Relaxed surfaces of NaN10TiSc7Hf (R3m)

Miller indices refer to the conventional cell with roughly a = 3.1 Å, c = 78.4 Å. A slab's termination, or an adsorbate's site, needn't be the most stable one. Unless it was free, the lattice is the bulk crystal's, which may come from another functional.

A (0001) slab (2 Hf, 20 N, 2 Na, 14 Sc and 2 Ti atoms), relaxed in LDA with the first 26 atoms held:
40
Lattice="3.1184 0 0 0 5.4012 0 0 0 41.0885" pbc="T T F"
Sc 1.559 0.9 12.818
Sc 0 3.601 12.818
N 0 1.8 14.09
N 1.559 4.501 14.09
Sc 0 0 15.378
Sc 1.559 2.701 15.378
N 1.559 0.9 16.655
N 0 3.601 16.655
Sc 0 1.8 17.939
Sc 1.559 4.501 17.939
N 0 0 19.217
N 1.559 2.701 19.217
Sc 1.559 0.9 20.499
Sc 0 3.601 20.499
N 0 1.8 21.78
N 1.559 4.501 21.78
Sc 0 0 23.06
Sc 1.559 2.701 23.06
N 1.559 0.9 24.342
N 0 3.601 24.342
Sc 0 1.8 25.62
Sc 1.559 4.501 25.62
N 0 0 26.904
N 1.559 2.701 26.904
Sc 1.559 0.9 28.183
Sc 0 3.601 28.183
Na 0 5.226 7.775
N 1.559 4.353 9.236
N 0 1.601 9.275
Ti 1.559 0.694 10.121
Ti 0 3.334 10.058
N 1.559 2.662 11.454
N 0 5.379 11.511
N 0 1.795 29.437
N 1.559 4.507 29.462
Hf 1.559 2.709 30.83
Hf 0 5.382 30.907
N 0 3.576 31.837
N 1.559 0.921 31.894
Na 0 1.836 33.322

A (0001) slab (1 Hf, 10 N, 1 Na, 7 Sc and 1 Ti atoms), relaxed in LDA with the first 12 atoms held:
20
Lattice="3.1184 0 0 -1.5592 2.7006 0 0 0 39.3396" pbc="T T F"
N 0 0 12.341
Sc 1.559 0.9 13.629
N 0 1.8 14.906
Sc 0 0 16.19
N 1.559 0.9 17.468
Sc 0 1.8 18.751
N 0 0 20.031
Sc 1.559 0.9 21.311
N 0 1.8 22.593
Sc 0 0 23.871
N 1.559 0.9 25.155
Sc 0 1.8 26.434
N 0 0 7.619
Ti 0 1.8 8.27
N 1.559 0.9 9.776
Sc 0 1.8 11.048
N 0 0 27.754
Hf 1.559 0.9 29.115
N 0 1.8 30.182
Na 0 0 31.748
